Relaxed structures: P63mc PbI2(0001) [4H polytype] on P3121 BeF2(10-11)

5 cells of PbI2(0001) on 3 of BeF2(10-11), with [11-20] along [1-210]; the film is strained by +0.9% and −1.9% in the plane and +0.5% along its normal. The learned potential PET-MAD placed the film on the substrate, for up to three pairs of terminations. DFT then relaxed up to 6 Å on each side of the interface, with the rest of the substrate held and the rest of the film rigid, and the same atoms of each slab alone.

The interface (54 Be, 108 F, 40 I and 20 Pb atoms), relaxed in r2SCAN+rVV10:
222
Lattice="4.6128 0 0 -2.3064 19.4191 0 0 0 60.48" pbc="T T F"
F 1.214 1.566 7.485
F 3.52 8.039 7.485
F 1.214 14.512 7.485
F 4.049 3.282 8.253
F 1.743 9.755 8.253
F -0.564 16.228 8.253
Be 0.357 2.03 8.536
F 2.042 4.867 8.533
Be 2.663 8.503 8.536
F -0.264 11.34 8.533
Be 0.357 14.976 8.536
F 2.042 17.813 8.533
Be 1.129 6.015 8.806
Be -1.177 12.488 8.806
Be 1.129 18.961 8.806
F 3.897 0.902 9.038
F -0.296 5.681 8.981
F 1.59 7.375 9.038
F 2.011 12.154 8.981
F -0.716 13.848 9.038
F -0.296 18.627 8.981
Be 3.434 4.388 9.061
Be 1.127 10.861 9.061
Be -1.179 17.334 9.061
F 1.096 2.358 9.91
F 3.402 8.831 9.91
F 1.096 15.304 9.91
F 3.333 4.051 10.569
F 1.027 10.524 10.569
F -1.28 16.998 10.569
Be 1.071 1.998 11.391
F 1.613 5.654 11.419
Be 3.377 8.471 11.391
F -0.693 12.127 11.419
Be 1.071 14.944 11.391
F 1.613 18.601 11.419
F 1.964 0.749 11.667
F -0.343 7.222 11.667
F 1.964 13.695 11.667
Be 2.484 4.405 11.805
Be 0.178 10.878 11.805
Be 2.484 17.351 11.805
F 4.269 1.658 11.908
F 1.962 8.131 11.908
F -0.344 14.604 11.908
Be 3.38 0.438 12.184
F 1.569 3.231 12.189
Be 1.074 6.911 12.184
F -0.737 9.704 12.189
Be -1.233 13.384 12.184
F 1.569 16.177 12.189
F 3.389 4.709 13.014
F 1.082 11.182 13.014
F -1.224 17.655 13.014
F 3.389 0.124 13.698
F 1.082 6.597 13.698
F -1.224 13.07 13.698
Be 3.361 4.422 14.538
Be 1.055 10.895 14.538
Be -1.252 17.368 14.538
F 1.605 1.631 14.591
F -0.702 8.104 14.591
F 1.605 14.577 14.591
F 4.232 3.175 14.837
F 1.926 9.648 14.837
F -0.38 16.121 14.837
Be 2.503 0.413 14.928
Be 0.197 6.886 14.928
Be 2.503 13.359 14.928
F 1.926 4.124 15.019
F -0.38 10.597 15.019
F 1.926 17.07 15.019
Be 1.055 2.876 15.318
F 3.911 5.668 15.264
Be 3.361 9.349 15.318
F 1.604 12.14 15.264
Be 1.055 15.822 15.318
F -0.702 18.613 15.264
F 3.389 0.702 16.157
F 1.082 7.175 16.157
F -1.224 13.648 16.157
F 1.082 2.589 16.841
F 3.389 9.062 16.841
F 1.082 15.535 16.841
Be 3.361 0.415 17.681
F 3.911 4.096 17.735
Be 1.055 6.888 17.681
F 1.605 10.569 17.735
Be -1.252 13.361 17.681
F -0.702 17.043 17.735
F 1.926 5.64 17.98
F -0.38 12.113 17.98
F 1.926 18.586 17.98
Be 0.197 2.878 18.071
Be 2.503 9.351 18.071
Be 0.197 15.824 18.071
F 1.926 0.116 18.162
F -0.38 6.589 18.162
F 1.926 13.062 18.162
F 3.911 1.66 18.408
F 1.605 8.133 18.408
F -0.702 14.606 18.408
Be 3.361 5.342 18.461
Be 1.055 11.815 18.461
Be -1.252 18.288 18.461
F 1.082 3.167 19.301
F 3.389 9.64 19.301
F 1.082 16.113 19.301
F 3.389 5.054 19.985
F 1.082 11.528 19.985
F -1.224 18.001 19.985
F 3.821 0.076 20.813
Be 1.044 2.888 20.831
F 1.636 6.571 20.848
Be 3.386 9.337 20.819
F -0.722 13.007 20.793
Be 1.062 15.806 20.811
F -0.344 8.112 21.122
F 1.942 14.569 21.063
F 1.919 1.658 21.154
Be 2.51 5.347 21.219
Be 0.191 11.833 21.202
Be -2.16 18.326 21.16
F 4.231 2.556 21.326
F 1.954 9.062 21.309
F -0.363 15.493 21.306
Be 3.343 1.316 21.632
F 1.587 4.142 21.557
Be 1.091 7.795 21.615
F -0.679 10.589 21.591
Be -1.251 14.239 21.564
F 1.615 17.061 21.558
F 3.407 5.62 22.444
F -1.296 18.739 22.36
F 1.026 12.199 22.454
F -1.252 13.869 23.046
F 3.399 0.955 23.137
F 1.162 7.481 23.103
Be -1.26 18.336 23.839
F 1.481 15.34 23.858
F -0.378 17.058 23.893
Be 3.497 5.327 23.963
F -0.668 8.905 24.025
Be 1.147 11.888 23.969
F 1.74 2.484 24.128
F 2.035 10.596 24.069
F -0.243 4.039 24.178
Be 1.019 16.69 24.188
Be -1.155 10.252 24.264
F 1.944 17.86 24.291
Be 2.616 14.303 24.368
Be 2.622 1.214 24.489
F 2.077 4.979 24.506
Be 0.42 7.755 24.471
F -0.25 11.416 24.512
F 1.595 0.034 24.688
Be 1.168 3.769 24.656
F -0.483 6.489 24.701
F 1.76 13.021 24.76
F -1.126 14.936 25.326
F 1.269 8.212 25.54
F 3.463 1.361 25.696
I 1.04 3.351 27.213
I 0.95 17.537 27.384
I 3.34 6.799 27.932
I 1.042 10.425 28.129
I -1.278 13.849 28.154
Pb 3.351 1.274 28.313
Pb -1.324 16.695 29.527
Pb 1.033 5.42 29.737
Pb 3.348 9.164 29.991
Pb 1.033 12.928 30.146
I 1.034 0.345 30.416
I 3.344 3.575 30.974
I 0.972 15.858 31.62
I 1.042 7.797 31.835
I -1.275 11.688 32.018
I 1.035 2.742 35.045
I 3.341 6.626 35.045
I 1.035 10.51 35.045
I -1.271 14.394 35.045
I 1.035 18.277 35.045
Pb 1.034 0.126 36.94
Pb 3.34 4.009 36.94
Pb 1.034 7.893 36.94
Pb -1.273 11.777 36.94
Pb 1.034 15.661 36.94
I 3.343 1.399 38.83
I 1.036 5.283 38.83
I 3.343 9.167 38.83
I 1.036 13.051 38.83
I -1.27 16.934 38.83
I 1.036 2.683 42.143
I 3.342 6.566 42.143
I 1.036 10.45 42.143
I -1.271 14.334 42.143
I 1.036 18.218 42.143
Pb 3.344 1.416 44.034
Pb 1.038 5.299 44.034
Pb 3.344 9.183 44.034
Pb 1.038 13.067 44.034
Pb -1.269 16.951 44.034
I 1.036 0.142 45.924
I 3.342 4.026 45.924
I 1.036 7.91 45.924
I -1.271 11.793 45.924
I 1.036 15.677 45.924
I 1.035 2.777 49.255
I 3.341 6.661 49.255
I 1.035 10.545 49.255
I -1.271 14.429 49.255
I 1.035 18.313 49.255
Pb 1.035 0.156 51.142
Pb 3.341 4.039 51.142
Pb 1.035 7.923 51.142
Pb -1.272 11.807 51.142
Pb 1.035 15.691 51.142
I 3.341 1.424 53.04
I 1.035 5.308 53.04
I 3.341 9.191 53.04
I 1.035 13.075 53.04
I -1.271 16.959 53.04

The strained slab of P63mc PbI2(0001) [4H polytype] alone (40 I and 20 Pb atoms), relaxed in r2SCAN+rVV10:
60
Lattice="4.6128 0 0 -2.3064 19.4191 0 0 0 38.4" pbc="T T F"
I 1.055 2.607 6.642
I 3.364 6.489 6.643
I 1.057 10.374 6.641
I -1.245 14.257 6.642
I 1.06 18.142 6.645
Pb 3.364 1.341 8.538
Pb 1.058 5.224 8.539
Pb 3.365 9.107 8.539
Pb 1.063 12.991 8.539
Pb -1.245 16.875 8.538
I 1.054 0.079 10.429
I 3.362 3.961 10.43
I 1.057 7.844 10.432
I -1.246 11.729 10.432
I 1.058 15.613 10.429
I 1.058 2.725 13.764
I 3.365 6.609 13.764
I 1.058 10.493 13.764
I -1.248 14.377 13.764
I 1.058 18.26 13.764
Pb 1.057 0.108 15.659
Pb 3.364 3.992 15.659
Pb 1.057 7.876 15.659
Pb -1.249 11.76 15.659
Pb 1.057 15.644 15.659
I 3.366 1.382 17.55
I 1.06 5.266 17.55
I 3.366 9.15 17.55
I 1.06 13.034 17.55
I -1.247 16.917 17.55
I 1.059 2.665 20.863
I 3.365 6.549 20.863
I 1.059 10.433 20.863
I -1.247 14.317 20.863
I 1.059 18.201 20.863
Pb 3.367 1.399 22.753
Pb 1.061 5.282 22.753
Pb 3.367 9.166 22.753
Pb 1.061 13.05 22.753
Pb -1.245 16.934 22.753
I 1.059 0.125 24.643
I 3.365 4.009 24.643
I 1.059 7.892 24.643
I -1.248 11.776 24.643
I 1.059 15.66 24.643
I 1.058 2.76 27.974
I 3.365 6.644 27.974
I 1.058 10.528 27.974
I -1.248 14.412 27.974
I 1.058 18.296 27.974
Pb 1.058 0.139 29.862
Pb 3.365 4.022 29.862
Pb 1.058 7.906 29.862
Pb -1.248 11.79 29.862
Pb 1.058 15.674 29.862
I 3.365 1.407 31.759
I 1.058 5.29 31.759
I 3.365 9.174 31.759
I 1.058 13.058 31.759
I -1.248 16.942 31.759
